Relaxed surfaces of Bi12RhTcTa2O28 (P1)

Miller indices refer to the conventional cell with roughly a = 7.9 Å, b = 10.9 Å, c = 7.6 Å, alpha = 90.2°, beta = 90.7°, gamma = 90.2°. A slab's termination, or an adsorbate's site, needn't be the most stable one. Unless it was free, the lattice is the bulk crystal's, which may come from another functional.

A (011) slab (24 Bi, 56 O, 2 Rh, 4 Ta and 2 Tc atoms), relaxed in r2SCAN with the first 35 atoms held:
88
Lattice="7.8765 0 0 0.0555 13.2598 0 0 0 27.1732" pbc="T T F"
Bi 5.731 9.856 11.551
Ta 0.026 0.05 11.724
Tc 3.746 6.628 11.749
Bi 7.464 6.586 11.687
Bi 2.001 9.847 11.673
Bi 5.823 3.379 11.832
Bi 2.133 3.472 11.808
Bi 4.312 13.142 11.756
O 6.417 1.239 12.108
O 1.398 1.259 12.16
O 3.854 11.067 12.224
O 0.123 4.627 12.303
O 2.355 7.36 12.576
O 5.098 7.428 12.74
O 3.779 5.039 12.899
O 0.052 12.563 13.506
O 6.494 10.192 13.667
O 1.496 10.128 13.772
O 2.334 3.111 14.185
O 5.248 3.08 14.271
O 3.917 0.007 14.471
O 7.672 6.685 14.463
Bi 1.831 1.058 14.759
Rh 3.767 4.357 14.84
Ta 7.789 11.012 14.766
Bi 5.866 1.116 14.898
Bi 0.181 4.552 14.882
Bi 5.776 7.693 14.958
Bi 3.553 11.134 14.974
Bi 1.688 7.784 15.088
O 2.153 5.543 15.331
O 5.178 5.709 15.473
O 1.63 11.852 15.719
O 0.07 1.995 15.863
O 3.715 8.634 15.9
O 7.293 2.315 7.262
O 2.522 7.514 8.037
O 5.45 7.524 8.234
O 4.028 4.557 8.287
O 1.786 0.971 8.357
O 0.065 11.11 8.39
Bi 2.052 5.489 8.475
Bi 5.905 5.51 8.594
Bi 0.351 8.756 8.713
Ta 0.143 2.095 8.844
Bi 3.618 2.149 8.779
Rh 3.919 8.627 8.782
Bi 2.017 12.007 8.76
Bi 6.066 12.027 8.793
O 2.286 9.759 9.222
O 5.317 10.091 9.306
O 1.733 3.239 9.376
O 7.471 0.45 9.732
O 0.328 6.577 9.664
O 4.03 13.125 9.658
O 6.849 3.198 9.896
O 2.81 5.543 10.54
O 3.859 8.071 10.555
O 5.59 5.744 10.754
O 7.83 9.214 10.785
O 3.984 2.451 10.875
O 1.392 11.974 10.905
O 6.267 11.98 11.104
O 7.9 9.404 15.862
O 6.581 11.96 15.941
O 2.808 1.369 16.709
O 3.734 3.972 16.801
O 5.5 1.379 17.022
O 7.735 4.621 17.009
O 1.167 7.392 17.149
O 3.966 11.315 17.097
O 6.093 7.653 17.264
Bi 5.484 5.376 17.619
Bi 1.935 5.416 17.733
Bi 7.407 2.073 17.88
Bi 4.238 8.729 17.951
Ta 7.816 8.761 18.043
Bi 1.946 12.09 17.958
Bi 5.88 12.11 17.96
O 3.744 6.602 18.142
O 7.921 13.241 18.136
Tc 3.645 2.143 18.16
O 6.292 10.033 18.252
O 1.291 10.128 18.324
O 2.237 2.88 18.843
O 4.965 3.08 18.853
O 3.794 0.686 19.069
O 7.801 7.834 19.53

A (011) slab (24 Bi, 56 O, 2 Rh, 4 Ta and 2 Tc atoms), relaxed in r2SCAN with the first 36 atoms held:
88
Lattice="7.8765 0 0 0.0555 13.2598 0 0 0 26.7277" pbc="T T F"
O 7.812 9.242 11.019
O 4.021 2.507 11.101
O 1.291 11.828 11.23
O 6.235 12.021 11.335
Bi 5.731 9.856 11.713
Bi 7.464 6.586 11.848
Bi 2.001 9.847 11.835
Ta 0.026 0.05 11.886
Tc 3.746 6.628 11.911
Bi 4.312 13.142 11.918
Bi 5.823 3.379 11.993
Bi 2.133 3.472 11.97
O 6.417 1.239 12.269
O 1.398 1.259 12.321
O 3.854 11.067 12.385
O 0.123 4.627 12.465
O 2.355 7.36 12.737
O 5.098 7.428 12.901
O 3.779 5.039 13.06
O 0.052 12.563 13.667
O 6.494 10.192 13.829
O 1.496 10.128 13.933
O 2.334 3.111 14.346
O 5.248 3.08 14.432
O 3.917 0.007 14.633
O 7.672 6.685 14.624
Bi 1.831 1.058 14.92
Ta 7.789 11.012 14.927
Rh 3.767 4.357 15.002
Bi 0.181 4.552 15.044
Bi 5.866 1.116 15.06
Bi 5.776 7.693 15.12
Bi 3.553 11.134 15.135
Bi 1.688 7.784 15.25
O 2.153 5.543 15.492
O 5.178 5.709 15.635
O 0.025 3.723 7.519
O 6.526 1.127 7.866
O 1.621 1.222 8.12
O 2.379 7.573 8.241
O 5.245 7.467 8.374
O 7.847 11.154 8.418
O 3.956 4.523 8.492
Ta 7.84 2.293 8.609
Bi 1.908 5.469 8.654
Bi 5.862 5.446 8.779
Bi 3.52 2.254 8.929
Bi 0.335 8.933 8.884
Bi 6.177 12.417 8.868
Rh 3.856 8.637 8.99
Bi 1.795 12.334 9.008
O 2.267 9.87 9.415
O 5.214 9.986 9.496
O 1.68 3.159 9.753
O 0.247 6.514 9.845
O 7.841 0.309 9.933
O 3.823 13.221 9.869
O 6.712 3.136 9.98
O 2.803 5.565 10.743
O 3.827 8.063 10.74
O 5.555 5.758 10.975
O 0.04 1.995 16.033
O 1.612 11.77 16.029
O 7.843 9.342 16.089
O 3.733 8.632 16.182
O 6.635 11.833 16.206
O 2.725 1.118 16.985
O 3.693 3.906 16.976
O 7.754 4.64 17.205
O 5.503 1.209 17.251
O 4.031 11.358 17.288
O 1.086 7.393 17.567
O 6.151 7.612 17.663
Bi 5.469 5.294 17.754
Bi 1.968 5.258 17.889
Ta 7.829 8.942 17.907
Bi 7.43 2.068 18.061
Bi 2.054 12.258 18.136
Bi 4.247 8.654 18.209
Bi 5.866 12.193 18.175
O 0.039 0.015 18.355
Tc 3.637 2.09 18.355
O 3.755 6.544 18.352
O 1.27 10.077 18.539
O 6.352 9.975 18.587
O 2.171 2.851 18.971
O 4.987 2.993 19.032
O 3.732 0.621 19.329

A (011) slab (24 Bi, 56 O, 2 Rh, 4 Ta and 2 Tc atoms), relaxed in r2SCAN with the first 36 atoms held:
88
Lattice="7.8765 0 0 0.0555 13.2598 0 0 0 26.7277" pbc="T T F"
O 7.812 9.242 11.019
O 4.021 2.507 11.101
O 1.291 11.828 11.23
O 6.235 12.021 11.335
Bi 5.731 9.856 11.713
Bi 7.464 6.586 11.848
Bi 2.001 9.847 11.835
Ta 0.026 0.05 11.886
Tc 3.746 6.628 11.911
Bi 4.312 13.142 11.918
Bi 5.823 3.379 11.993
Bi 2.133 3.472 11.97
O 6.417 1.239 12.269
O 1.398 1.259 12.321
O 3.854 11.067 12.385
O 0.123 4.627 12.465
O 2.355 7.36 12.737
O 5.098 7.428 12.901
O 3.779 5.039 13.06
O 0.052 12.563 13.667
O 6.494 10.192 13.829
O 1.496 10.128 13.933
O 2.334 3.111 14.346
O 5.248 3.08 14.432
O 3.917 0.007 14.633
O 7.672 6.685 14.624
Bi 1.831 1.058 14.92
Ta 7.789 11.012 14.927
Rh 3.767 4.357 15.002
Bi 0.181 4.552 15.044
Bi 5.866 1.116 15.06
Bi 5.776 7.693 15.12
Bi 3.553 11.134 15.135
Bi 1.688 7.784 15.25
O 2.153 5.543 15.492
O 5.178 5.709 15.635
O 0.029 3.731 7.519
O 6.528 1.134 7.862
O 1.621 1.227 8.12
O 2.372 7.575 8.25
O 5.227 7.453 8.369
O 7.846 11.152 8.419
O 3.957 4.516 8.492
Ta 7.842 2.296 8.605
Bi 1.907 5.463 8.657
Bi 5.866 5.432 8.784
Bi 3.522 2.252 8.928
Bi 0.352 8.935 8.882
Bi 6.181 12.424 8.867
Rh 3.862 8.634 8.986
Bi 1.796 12.335 9.011
O 2.272 9.876 9.41
O 5.195 9.993 9.491
O 1.679 3.164 9.752
O 0.24 6.503 9.841
O 7.839 0.312 9.93
O 3.822 13.222 9.866
O 6.707 3.143 9.972
O 2.803 5.566 10.743
O 3.83 8.069 10.743
O 5.554 5.758 10.975
O 0.032 2.024 16.019
O 1.613 11.772 16.014
O 7.86 9.352 16.096
O 3.741 8.639 16.19
O 6.635 11.854 16.193
O 2.667 1.041 16.999
O 3.695 3.871 16.97
O 5.481 1.256 17.233
O 7.715 4.675 17.197
O 4.034 11.382 17.283
O 1.077 7.358 17.493
O 6.144 7.583 17.71
Bi 5.484 5.318 17.759
Bi 1.964 5.288 17.865
Ta 7.835 8.928 17.917
Bi 7.413 2.095 18.049
Bi 2.097 12.369 18.112
Bi 4.231 8.67 18.217
Bi 5.875 12.199 18.167
O 0.032 0.057 18.342
Tc 3.643 2.135 18.342
O 3.729 6.554 18.338
O 6.347 9.99 18.529
O 1.287 9.954 18.616
O 2.169 2.852 18.952
O 4.992 2.982 19.082
O 3.721 0.622 19.284

A (001) slab (24 Bi, 56 O, 2 Rh, 4 Ta and 2 Tc atoms), relaxed in r2SCAN with the first 35 atoms held:
88
Lattice="7.8765 0 0 -0.0438 10.8528 0 0 0 28.8783" pbc="T T F"
Bi 1.945 2.518 11.539
O 3.778 0.271 11.619
Bi 5.866 8.078 11.588
O 3.917 6.924 11.874
O 0.07 9.35 11.875
O 6.438 3.943 12.976
O 1.441 3.951 13.098
O 2.731 9.178 13.145
O 5.454 9.526 13.19
Ta 7.734 5.244 13.407
Bi 7.365 10.706 13.418
Tc 3.647 10.776 13.446
Bi 3.497 5.464 13.507
O 2.299 0.996 13.704
O 1.575 6.479 13.707
O 5.042 1.146 13.799
O 6.603 6.716 13.832
O 0.023 9.453 15.046
O 3.922 6.935 15.142
O 7.828 4.6 15.315
Bi 2.034 8.223 15.303
O 3.68 10.133 15.298
Bi 5.724 8.16 15.375
Bi 5.721 2.635 15.466
Bi 1.633 2.784 15.52
O 7.617 1.525 15.637
O 3.659 3.945 15.699
O 6.317 6.564 16.827
O 1.299 6.611 16.858
O 2.097 1.086 17.003
O 5.123 1.303 17.025
Bi 0.125 0.017 17.203
Ta 7.804 5.37 17.194
Bi 4.157 5.251 17.316
Rh 3.668 10.686 17.28
O 0.029 4.529 7.799
O 3.8 9.989 7.849
Bi 2.038 8.378 7.859
Bi 5.547 8.464 7.944
Bi 5.815 2.698 7.974
Bi 1.681 2.926 7.952
O 7.753 1.67 8.181
O 3.824 3.854 8.196
O 3.843 7.158 8.204
O -0.031 9.335 8.156
O 6.29 6.557 9.22
O 1.267 6.737 9.238
O 2.244 1.09 9.343
O 5.253 1.233 9.42
Ta 7.822 5.407 9.487
Bi 0.184 0.061 9.592
Bi 4.167 5.361 9.633
Rh 3.756 10.702 9.67
O 6.187 3.896 9.796
O 1.351 3.845 9.892
O 2.302 9.31 9.851
O 5.29 9.355 9.914
O 7.742 1.732 11.527
Bi 5.647 2.493 11.49
O 3.825 3.879 11.497
O 7.845 5.749 11.48
Bi 1.791 7.916 11.51
O 6.04 3.994 17.531
O 1.052 3.775 17.581
O 5.142 9.269 17.555
O 2.195 9.361 17.588
Bi 5.6 2.431 19.015
O 7.726 5.935 19.097
O 3.725 0.564 19.157
O 7.376 0.996 19.167
O 3.636 4.02 19.218
Bi 1.774 7.876 19.199
Bi 5.728 8.124 19.213
Bi 1.603 2.574 19.413
O 3.869 6.841 19.492
O 0.035 9.115 19.858
O 7.447 3.407 20.045
O 5.348 9.801 20.5
Ta 0.122 5.119 20.824
Tc 3.418 10.715 20.804
O 2.889 9.039 20.885
O 1.801 0.592 20.976
Bi 3.488 5.302 21.045
Bi 7.287 10.699 20.99
O 1.614 6.399 21.121
O 1.755 3.894 21.186
O 6.619 5.555 21.841
O 4.302 0.737 21.993

A (01-1) slab (24 Bi, 56 O, 2 Rh, 4 Ta and 2 Tc atoms), relaxed in r2SCAN with the first 36 atoms held:
88
Lattice="7.8765 0 0 -0.1431 13.2344 0 0 0 27.0216" pbc="T T F"
O 0.167 2.007 11.215
O 5.222 5.356 11.284
O 2.197 5.165 11.391
O 3.798 8.485 11.366
O 1.575 12.037 11.826
O 6.603 12.303 11.792
Bi 2.177 1.146 12.131
Bi 5.867 1.137 12.227
Bi 0.224 4.404 12.169
Bi 3.497 11.091 12.245
Rh 3.811 4.298 12.337
Bi 5.676 7.438 12.274
Bi 1.945 7.549 12.324
Ta 7.734 10.854 12.289
O 7.757 6.576 12.614
O 4.065 0 12.74
O 6.438 9.541 12.683
O 1.441 9.617 12.779
O 2.378 3.256 13.283
O 5.291 3.326 13.342
O 3.778 5.754 13.679
O -0.048 11.421 14.221
O 1.442 0.719 14.33
O 6.46 0.663 14.332
O 0.114 4.45 14.907
O 3.659 11.105 14.911
O 2.299 7.546 14.971
O 5.042 7.723 14.962
Ta -0.073 13.13 15.318
Bi 1.875 3.092 15.409
Bi 5.909 3.243 15.402
Bi 7.409 6.446 15.392
Tc 3.691 6.519 15.375
Bi 1.633 10.052 15.432
Bi 5.721 9.899 15.473
Bi 4.157 13.103 15.486
O 4.18 1.375 7.63
O 0.05 7.102 8
O 6.312 9.585 8.301
O 1.433 9.693 8.294
O 2.629 3.27 8.772
O 3.793 6.622 8.926
Ta -0.042 8.681 8.942
O -0.017 13.082 8.949
Tc 3.858 2.12 9.121
O 5.342 3.264 9.139
Bi 7.452 1.993 9.204
Bi 5.783 5.502 9.248
Bi 1.69 5.797 9.179
Bi 4.244 8.684 9.246
Bi 1.72 11.673 9.291
Bi 6.073 11.954 9.503
O 2.923 0.762 9.849
O 5.668 0.87 9.816
O 7.735 4.708 10.046
O 3.846 11.176 10.137
O 6.181 7.774 10.17
O 1.214 7.666 10.3
O 0.005 10.457 10.349
O 3.837 2.635 11.227
O 2.737 5.015 16.089
O 5.555 5.37 16.133
O 7.617 9.043 16.296
O 4.095 2.435 16.359
O 6.064 12.186 16.378
O 7.851 1.428 16.546
O 1.117 12.063 16.541
O 3.577 6.891 17.261
O 0.226 6.486 17.386
O 5.019 9.805 17.444
O 2.087 9.565 17.594
O 3.548 13.107 17.605
O 1.822 2.799 17.917
Rh 3.715 8.471 18.291
Bi 3.739 2.109 18.444
Bi 2.128 5.49 18.365
Bi 0.236 8.622 18.398
Ta 0.087 1.769 18.459
Bi 5.838 5.558 18.569
Bi 5.734 11.813 18.551
Bi 1.813 11.921 18.611
O 6.442 0.654 18.736
O 4.069 4.428 18.781
O 7.683 11.015 18.806
O 7.216 3.33 18.996
O 5.32 7.551 19.003
O 2.231 7.524 19.233
O 1.345 0.625 19.367

A (110) slab (24 Bi, 56 O, 2 Rh, 4 Ta and 2 Tc atoms), relaxed in r2SCAN with the first 36 atoms held:
88
Lattice="7.5969 0 0 -0.0814 13.4354 0 0 0 27.662" pbc="T T F"
O 5.626 0.979 11.559
Ta 3.718 0.391 11.84
Bi 5.813 3.438 11.848
Tc 3.718 6.949 11.8
Rh 7.551 7.058 11.809
O 4.074 11.974 11.799
Bi 1.829 3.813 11.897
Ta 7.504 0.354 12.015
Bi 5.625 10.299 11.958
Bi 1.837 10.426 11.98
O 0.205 2.353 12.058
O 1.889 6.709 12.054
O 0.203 9.042 12.198
O 1.794 0.018 12.254
O 3.392 2.368 12.352
O 3.441 9.023 12.52
O 4.051 6.76 13.617
O 7.275 6.701 13.812
O 7.147 0.158 13.85
O 3.994 0.408 13.958
O 5.963 3.696 14.172
O 1.555 3.841 14.167
O 2.094 10.626 14.414
O 5.265 10.535 14.474
Bi 3.642 9.197 14.761
Bi 3.771 2.36 14.91
Bi 1.675 6.062 14.873
Bi 1.705 12.793 15.007
Bi 5.706 5.968 15.061
Bi 7.571 2.944 15.362
Bi 7.418 9.438 15.381
Bi 5.498 12.715 15.376
O 5.855 7.984 15.941
O 1.434 8.015 16.02
O 2.129 1.419 16.091
O 5.397 1.432 16.139
O 0.001 1.853 7.403
O 2.371 6.257 7.758
O 3.788 9.161 7.75
O 1.582 12.535 7.855
O 5.877 12.517 8.125
Bi 3.494 4.62 8.166
Bi 1.838 1.134 8.296
Bi 1.904 8.22 8.517
Bi 6 1.305 8.552
Bi 3.8 11.127 8.644
O 5.192 5.721 8.808
Bi -0.041 11.728 9.039
Bi 7.424 4.944 9.07
Bi 5.431 7.958 9.063
O 1.984 3.915 9.535
O 6.279 3.213 9.674
O 0.191 0.474 9.77
O 0.164 7.281 9.829
O 2.224 10.142 9.833
O 5.365 10.128 9.813
O 3.428 7.649 10.037
O 3.241 0.615 10.05
O 7.294 5.107 11.26
O 3.995 5.27 11.415
O 5.565 7.532 11.364
O 7.07 11.954 11.452
O 3.293 4.961 16.104
O 0.128 5.139 16.085
O 0.097 11.773 16.122
O 3.374 12.257 16.319
O 3.884 9.895 17.48
O 7.212 9.69 17.582
O 7.079 3.127 17.705
O 5.566 12.243 17.674
Ta 3.56 4.974 17.908
O 5.504 5.635 17.869
Rh 7.481 11.723 18.011
Bi 5.647 7.991 18.109
Bi 1.691 8.348 18.15
Tc 3.59 11.574 18.143
O 0.2 0.245 18.228
O 4.073 3.171 18.198
O 3.326 6.951 18.219
Bi 5.627 1.429 18.283
Bi 1.941 1.517 18.264
O 0.063 6.988 18.449
O 1.814 11.387 18.368
O 1.767 4.727 18.525
Ta 7.391 4.907 18.467
O 3.524 0.191 18.557
O 4.207 11.351 19.705
O 6.949 4.579 20.114
